Relaxed surfaces of Ba5Zr4O12 (I4/mmm)

Miller indices refer to the conventional cell with roughly a = 4.2 Å, c = 38.4 Å. A slab's termination, or an adsorbate's site, needn't be the most stable one. Unless it was free, the lattice is the bulk crystal's, which may come from another functional.

A (001) slab with Ba beyond the crystal's formula (6 Ba, 12 O and 4 Zr atoms), relaxed in r2SCAN:
22
Lattice="4.2028 0 0 0 4.2028 0 0 0 35.0676" pbc="T T F"
Ba 0 0 7.9
O 2.101 0 9.885
O 0 2.101 9.885
Zr 2.101 2.101 9.992
Ba 0 0 12.089
O 2.101 2.101 12.055
O 2.101 0 14.154
O 0 2.101 14.154
Zr 2.101 2.101 14.217
Ba 0 0 16.133
O 2.101 2.101 16.295
O 0 0 18.773
Ba 2.101 2.101 18.934
Zr 0 0 20.851
O 2.101 0 20.913
O 0 2.101 20.913
O 0 0 23.013
Ba 2.101 2.101 22.978
Zr 0 0 25.076
O 2.101 0 25.182
O 0 2.101 25.182
Ba 2.101 2.101 27.167

A (001) slab with Ba4Zr2O8 beyond the crystal's formula (9 Ba, 20 O and 6 Zr atoms), relaxed in r2SCAN:
35
Lattice="4.2028 0 0 0 4.2028 0 0 0 46.0374" pbc="T T F"
O 0 0 7.929
Ba 2.101 2.101 7.993
Zr 0 0 9.972
O 2.101 0 9.991
O 0 2.101 9.991
Ba 2.101 2.101 11.965
O 0 0 12.139
O 2.101 2.101 14.622
Ba 0 0 14.743
O 2.101 0 16.748
O 0 2.101 16.748
Zr 2.101 2.101 16.689
Ba 0 0 18.839
O 2.101 2.101 18.845
Zr 2.101 2.101 20.914
O 2.101 0 20.973
O 0 2.101 20.973
Ba 0 0 23.019
O 2.101 0 25.065
O 0 2.101 25.065
Zr 2.101 2.101 25.123
Ba 0 0 27.198
O 2.101 2.101 27.192
O 2.101 0 29.289
O 0 2.101 29.289
Zr 2.101 2.101 29.348
Ba 0 0 31.295
O 2.101 2.101 31.416
O 0 0 33.898
Ba 2.101 2.101 34.073
O 2.101 0 36.046
O 0 2.101 36.046
Zr 0 0 36.065
Ba 2.101 2.101 38.044
O 0 0 38.108

A (001) slab with Ba3 beyond the crystal's formula (8 Ba, 12 O and 4 Zr atoms), relaxed in r2SCAN:
24
Lattice="4.2028 0 0 0 4.2028 0 0 0 43.3653" pbc="T T F"
Ba 1.927 1.925 8.444
Ba 4.028 4.027 12.018
O 4.027 1.926 14.039
O 1.926 4.027 14.04
Zr 1.926 1.926 14.154
O 1.926 1.926 16.196
Ba 4.027 4.027 16.229
O 4.027 1.926 18.299
O 1.926 4.027 18.299
Zr 1.926 1.926 18.367
Ba 4.027 4.028 20.28
O 1.926 1.926 20.442
O 4.027 4.028 22.923
Ba 1.927 1.927 23.085
Zr 4.028 4.029 24.998
O 4.028 1.927 25.066
O 1.927 4.029 25.066
Ba 1.927 1.927 27.136
O 4.027 4.029 27.168
Zr 4.028 4.029 29.211
O 4.027 1.927 29.324
O 1.926 4.028 29.326
Ba 1.927 1.927 31.348
Ba 4.028 4.026 34.925

A (001) slab (5 Ba, 12 O and 4 Zr atoms), relaxed in r2SCAN:
21
Lattice="4.2028 0 0 0 4.2028 0 0 0 32.5841" pbc="T T F"
O 0 0 7.913
Ba 2.101 2.101 7.995
Zr 0 0 9.926
O 2.101 0 9.989
O 0 2.101 9.989
O 0 0 12.115
Ba 2.101 2.101 12.106
Zr 0 0 14.173
O 2.101 0 14.239
O 0 2.101 14.239
Ba 2.101 2.101 16.292
O 2.101 0 18.345
O 0 2.101 18.345
Zr 0 0 18.411
O 0 0 20.469
Ba 2.101 2.101 20.478
O 2.101 0 22.596
O 0 2.101 22.596
Zr 0 0 22.658
Ba 2.101 2.101 24.589
O 0 0 24.671
